Relaxed structures: P4/mmm BaNb7O9(001) on P42/mnm TiO2(100)

3 cells of BaNb7O9(001) on 4 of TiO2(100), with [110] along [001]; the film is strained by +3.2% and −0.2% in the plane and −0.8% along its normal. The learned potential PET-MAD placed the film on the substrate, for up to three pairs of terminations. DFT then relaxed up to 6 Å on each side of the interface, with the rest of the substrate held and the rest of the film rigid, and the same atoms of each slab alone.

The interface (3 Ba, 21 Nb, 91 O and 32 Ti atoms), relaxed in r2SCAN+rVV10:
147
Lattice="-5.9148 0 0 -2.9574 -9.175 0 0 0 44.8" pbc="T T F"
O -5.917 -7.46 7.019
O -2.959 -7.46 7.019
O -5.917 -2.873 7.019
O -2.959 -2.873 7.019
Ti -7.397 -6.964 7.994
Ti -4.44 -6.964 7.994
Ti -4.44 -2.377 7.994
Ti -1.482 -2.377 7.994
O -5.912 -5.762 8.776
O -2.955 -5.762 8.776
O -5.912 -1.175 8.776
O -2.955 -1.175 8.776
O -7.393 -8.17 9.362
O -4.435 -8.17 9.362
O -4.435 -3.583 9.362
O -1.478 -3.583 9.362
Ti -5.925 -4.62 10.236
Ti -2.967 -4.62 10.236
Ti -5.925 -0.033 10.236
Ti -2.967 -0.033 10.236
O -7.394 -5.435 11.13
O -4.437 -5.435 11.13
O -4.437 -0.848 11.13
O -1.479 -0.848 11.13
O -5.914 -7.725 11.644
O -2.957 -7.725 11.644
O -5.914 -3.138 11.644
O -2.957 -3.138 11.644
Ti -7.393 -6.881 12.549
Ti -4.436 -6.881 12.549
Ti -4.436 -2.294 12.549
Ti -1.479 -2.294 12.549
O -5.915 -5.983 13.447
O -2.957 -5.983 13.447
O -5.915 -1.396 13.447
O -2.957 -1.396 13.447
O -7.393 -8.277 13.945
O -4.436 -8.277 13.945
O -4.436 -3.689 13.945
O -1.479 -3.689 13.945
Ti -5.915 -4.588 14.843
Ti -2.957 -4.588 14.843
Ti -2.957 0 14.843
Ti 0 0 14.843
O -7.394 -5.485 15.741
O -4.436 -5.485 15.741
O -4.436 -0.898 15.741
O -1.479 -0.898 15.741
O -5.915 -7.779 16.238
O -2.957 -7.779 16.238
O -5.915 -3.192 16.238
O -2.957 -3.192 16.238
Ti -7.393 -6.881 17.137
Ti -4.436 -6.881 17.137
Ti -4.436 -2.294 17.137
Ti -1.479 -2.294 17.137
O -5.915 -5.983 18.034
O -2.957 -5.983 18.034
O -5.915 -1.396 18.034
O -2.957 -1.396 18.034
O -7.393 -8.277 18.532
O -4.436 -8.277 18.532
O -4.436 -3.689 18.532
O -1.479 -3.689 18.532
Ti -5.915 -4.588 19.43
Ti -2.957 -4.588 19.43
Ti -2.957 0 19.43
Ti 0 0 19.43
O -7.398 -5.47 20.363
O -4.432 -5.47 20.363
O -4.436 -0.875 20.352
O -1.478 -0.875 20.352
O -2.957 -3.175 20.847
O -5.914 -7.78 20.881
O -2.958 -7.779 20.88
O -5.915 -3.195 20.872
Ti -7.392 -6.883 21.715
Ti -4.436 -6.882 21.716
Ti -4.427 -2.293 21.697
Ti -1.488 -2.293 21.697
O -5.914 -1.306 22.647
O -5.915 -5.874 22.663
O -2.957 -5.899 22.699
O -2.958 -1.27 22.672
O -4.399 -3.475 23.219
O -1.515 -3.474 23.218
O -7.397 -8.084 23.259
O -4.432 -8.083 23.261
Ti -5.915 -4.553 23.886
Ti -5.914 -0.068 23.926
Ti -2.958 -4.66 24
Ti -2.957 -0.027 23.977
O -7.347 -5.04 25.059
O -4.482 -5.044 25.058
O -1.465 -0.552 25.077
O -4.447 -0.548 25.078
Ba -2.917 -2.081 27.086
Ba -5.913 -5.592 27.319
Ba -2.944 -8.635 27.406
O -5.94 -2.529 27.441
O -5.905 -8.607 27.483
O -2.942 -5.874 27.509
O -7.379 -7.128 29.411
O -4.45 -7.12 29.409
Nb -2.955 -5.589 29.384
O -4.432 -4.082 29.358
O -1.482 -4.081 29.359
Nb -5.912 -2.552 29.374
O -4.438 -1 29.355
O -1.474 -0.998 29.36
Nb -5.911 -8.624 29.455
Nb -4.435 -1.014 31.445
Nb -1.474 -1.007 31.446
O -2.954 -8.654 31.499
Nb -7.393 -7.113 31.47
Nb -4.431 -7.124 31.469
O -5.911 -5.588 31.501
Nb -1.469 -4.058 31.455
Nb -4.441 -4.049 31.458
O -2.954 -2.534 31.491
Nb -5.911 -8.649 33.529
Nb -2.954 -5.59 33.529
Nb -5.911 -2.532 33.529
O -7.394 -7.12 33.563
O -4.435 -7.117 33.563
O -4.436 -4.061 33.563
O -1.478 -4.059 33.563
O -4.435 -1.001 33.563
O -1.479 -1.003 33.563
O -2.955 -8.651 35.592
O -5.913 -5.592 35.592
O -2.955 -2.534 35.592
Nb -7.387 -7.122 35.741
Nb -4.439 -7.122 35.742
Nb -4.43 -4.064 35.741
Nb -1.481 -4.064 35.742
Nb -4.439 -1.005 35.742
Nb -1.472 -1.006 35.741
Nb -5.909 -8.642 37.636
Nb -2.951 -5.583 37.636
Nb -5.909 -2.525 37.636
O -7.389 -7.114 37.759
O -4.437 -7.12 37.761
O -4.431 -4.056 37.759
O -1.48 -4.061 37.761
O -4.437 -1.003 37.761
O -1.474 -0.998 37.759

The strained slab of P4/mmm BaNb7O9(001) alone (3 Ba, 21 Nb and 27 O atoms), relaxed in r2SCAN+rVV10:
51
Lattice="-5.9148 0 0 -2.9574 -9.175 0 0 0 24" pbc="T T F"
O -5.902 -8.657 6.82
O -2.944 -5.598 6.82
O -5.899 -2.539 6.82
Ba -2.947 -8.65 6.984
Ba -5.904 -5.591 6.984
Ba -2.949 -2.532 6.984
Nb -5.903 -8.652 8.846
O -7.381 -7.123 8.767
O -4.424 -7.123 8.765
Nb -2.945 -5.594 8.846
O -4.424 -4.065 8.767
O -1.467 -4.065 8.765
Nb -5.903 -2.536 8.846
O -4.425 -1.006 8.765
O -1.467 -1.007 8.767
O -2.946 -8.652 10.898
Nb -7.38 -7.124 10.869
Nb -4.425 -7.124 10.861
O -5.903 -5.594 10.899
Nb -4.423 -4.065 10.869
Nb -1.467 -4.066 10.861
O -2.945 -2.535 10.899
Nb -4.425 -1.007 10.861
Nb -1.466 -1.007 10.869
Nb -5.901 -8.652 12.929
Nb -2.944 -5.593 12.929
Nb -5.901 -2.535 12.929
O -7.383 -7.123 12.963
O -4.425 -7.12 12.963
O -4.426 -4.064 12.963
O -1.468 -4.062 12.963
O -4.425 -1.004 12.963
O -1.469 -1.006 12.963
O -2.945 -8.654 14.992
O -5.903 -5.595 14.992
O -2.945 -2.537 14.992
Nb -7.377 -7.125 15.142
Nb -4.429 -7.125 15.143
Nb -4.42 -4.067 15.142
Nb -1.471 -4.067 15.143
Nb -4.429 -1.008 15.143
Nb -1.462 -1.009 15.142
Nb -5.899 -8.645 17.036
Nb -2.941 -5.587 17.036
Nb -5.899 -2.528 17.036
O -7.379 -7.117 17.16
O -4.427 -7.123 17.161
O -4.421 -4.059 17.16
O -1.47 -4.064 17.161
O -4.427 -1.006 17.161
O -1.464 -1.001 17.16

The interface (3 Ba, 21 Nb, 91 O and 32 Ti atoms), relaxed in r2SCAN+rVV10:
147
Lattice="-5.9148 0 0 -2.9574 -9.175 0 0 0 44.8" pbc="T T F"
O -5.917 -7.46 7.206
O -2.959 -7.46 7.206
O -5.917 -2.873 7.206
O -2.959 -2.873 7.206
Ti -7.397 -6.964 8.181
Ti -4.44 -6.964 8.181
Ti -4.44 -2.377 8.181
Ti -1.482 -2.377 8.181
O -5.912 -5.762 8.962
O -2.955 -5.762 8.962
O -5.912 -1.175 8.962
O -2.955 -1.175 8.962
O -7.393 -8.17 9.549
O -4.435 -8.17 9.549
O -4.435 -3.583 9.549
O -1.478 -3.583 9.549
Ti -5.925 -4.62 10.422
Ti -2.967 -4.62 10.422
Ti -5.925 -0.033 10.422
Ti -2.967 -0.033 10.422
O -7.394 -5.435 11.317
O -4.437 -5.435 11.317
O -4.437 -0.848 11.317
O -1.479 -0.848 11.317
O -5.914 -7.725 11.831
O -2.957 -7.725 11.831
O -5.914 -3.138 11.831
O -2.957 -3.138 11.831
Ti -7.393 -6.881 12.736
Ti -4.436 -6.881 12.736
Ti -4.436 -2.294 12.736
Ti -1.479 -2.294 12.736
O -5.915 -5.983 13.634
O -2.957 -5.983 13.634
O -5.915 -1.396 13.634
O -2.957 -1.396 13.634
O -7.393 -8.277 14.131
O -4.436 -8.277 14.131
O -4.436 -3.689 14.131
O -1.479 -3.689 14.131
Ti -5.915 -4.588 15.03
Ti -2.957 -4.588 15.03
Ti -2.957 0 15.03
Ti 0 0 15.03
O -7.394 -5.485 15.927
O -4.436 -5.485 15.927
O -4.436 -0.898 15.927
O -1.479 -0.898 15.927
O -5.915 -7.779 16.425
O -2.957 -7.779 16.425
O -5.915 -3.192 16.425
O -2.957 -3.192 16.425
Ti -7.393 -6.881 17.323
Ti -4.436 -6.881 17.323
Ti -4.436 -2.294 17.323
Ti -1.479 -2.294 17.323
O -5.915 -5.983 18.221
O -2.957 -5.983 18.221
O -5.915 -1.396 18.221
O -2.957 -1.396 18.221
O -7.393 -8.277 18.719
O -4.436 -8.277 18.719
O -4.436 -3.689 18.719
O -1.479 -3.689 18.719
Ti -5.915 -4.588 19.617
Ti -2.957 -4.588 19.617
Ti -2.957 0 19.617
Ti 0 0 19.617
O -7.393 -5.46 20.512
O -4.436 -0.861 20.547
O -4.436 -5.449 20.553
O -1.479 -0.877 20.551
O -5.872 -7.749 21.029
O -3 -7.749 21.029
O -5.92 -3.178 21.072
O -2.952 -3.177 21.071
Ti -7.393 -6.929 21.885
Ti -4.435 -6.841 21.874
Ti -4.432 -2.314 21.948
Ti -1.475 -2.296 21.907
O -5.921 -5.898 22.826
O -2.951 -5.898 22.825
O -5.897 -1.295 22.87
O -2.976 -1.295 22.871
O -7.394 -8.184 23.218
O -4.437 -3.506 23.435
O -1.479 -3.494 23.442
O -4.435 -8.072 23.516
Ti -5.948 -4.662 24.151
Ti -2.92 -4.663 24.152
Ti -2.915 -0.023 24.16
Ti -0.039 -0.021 24.156
O -7.393 -5.268 25.116
O -1.477 -0.807 25.125
O -4.435 -5.191 25.226
O -4.434 -0.008 25.34
O -5.902 -6.788 27.311
O -2.966 -6.788 27.31
Nb -4.435 -5.237 27.337
O -5.906 -3.648 27.273
O -2.962 -3.648 27.274
Nb -1.477 -2.073 27.341
Nb -7.393 -8.326 27.365
O -5.922 -0.618 27.39
O -2.945 -0.617 27.39
Nb -5.911 -6.738 29.316
Nb -2.959 -6.741 29.317
Nb -5.914 -3.685 29.278
Nb -2.953 -3.682 29.278
O -7.392 -5.211 29.418
O -4.435 -2.163 29.447
Nb -5.915 -0.631 29.367
Nb -2.953 -0.635 29.367
O -4.434 -8.27 29.465
Nb -7.392 -8.259 31.483
O -5.915 -6.736 31.473
O -2.954 -6.736 31.472
Nb -4.434 -5.208 31.461
O -5.913 -3.688 31.46
O -2.954 -3.688 31.461
Nb -1.476 -2.176 31.485
O -5.911 -0.629 31.494
O -2.956 -0.628 31.494
O -4.434 -8.272 33.509
O -7.392 -5.214 33.509
O -4.434 -2.156 33.509
Nb -5.913 -6.741 33.575
Nb -2.953 -6.742 33.575
Nb -5.911 -3.684 33.575
Nb -2.956 -3.683 33.575
Nb -5.913 -0.625 33.575
Nb -2.953 -0.625 33.575
Nb -7.39 -8.268 35.553
Nb -4.433 -5.21 35.553
Nb -1.475 -2.151 35.553
O -5.914 -6.74 35.67
O -2.952 -6.739 35.67
O -5.909 -3.68 35.67
O -2.957 -3.682 35.67
O -5.914 -0.624 35.67
O -2.952 -0.622 35.67
Ba -4.431 -8.265 37.449
Ba -7.388 -5.206 37.449
Ba -4.431 -2.148 37.449
O -7.398 -8.278 37.58
O -4.441 -5.22 37.58
O -1.483 -2.161 37.58

The strained slab of P4/mmm BaNb7O9(001) alone (3 Ba, 21 Nb and 27 O atoms), relaxed in r2SCAN+rVV10:
51
Lattice="-5.9148 0 0 -2.9574 -9.175 0 0 0 24" pbc="T T F"
O -5.905 -6.746 6.886
O -2.947 -6.745 6.888
O -5.904 -3.687 6.886
O -2.947 -3.688 6.884
O -5.906 -0.629 6.886
O -2.946 -0.628 6.89
Nb -7.382 -8.274 6.991
Nb -4.423 -5.215 6.991
Nb -1.466 -2.161 6.991
Nb -5.904 -6.747 8.896
Nb -2.949 -6.742 8.901
Nb -5.906 -3.684 8.901
Nb -2.946 -3.69 8.896
Nb -5.9 -0.628 8.897
Nb -2.952 -0.623 8.902
O -4.425 -8.274 9.021
O -7.382 -5.216 9.021
O -4.424 -2.158 9.022
O -5.906 -6.743 11.047
O -2.946 -6.745 11.048
O -5.904 -3.688 11.048
O -2.948 -3.686 11.047
O -5.905 -0.628 11.047
O -2.947 -0.63 11.048
Nb -7.383 -8.274 11.059
Nb -4.425 -5.216 11.059
Nb -1.467 -2.159 11.062
O -4.426 -8.275 13.089
O -7.384 -5.216 13.089
O -4.426 -2.158 13.089
Nb -5.905 -6.744 13.154
Nb -2.945 -6.744 13.154
Nb -5.903 -3.686 13.154
Nb -2.948 -3.686 13.154
Nb -5.905 -0.627 13.154
Nb -2.945 -0.628 13.154
Nb -7.382 -8.271 15.133
Nb -4.424 -5.212 15.133
Nb -1.467 -2.154 15.133
O -5.906 -6.743 15.25
O -2.944 -6.741 15.249
O -5.901 -3.683 15.249
O -2.949 -3.684 15.25
O -5.906 -0.626 15.25
O -2.944 -0.624 15.249
Ba -4.423 -8.267 17.028
Ba -7.38 -5.209 17.028
Ba -4.423 -2.15 17.028
O -7.39 -8.28 17.159
O -4.432 -5.222 17.159
O -1.475 -2.164 17.159
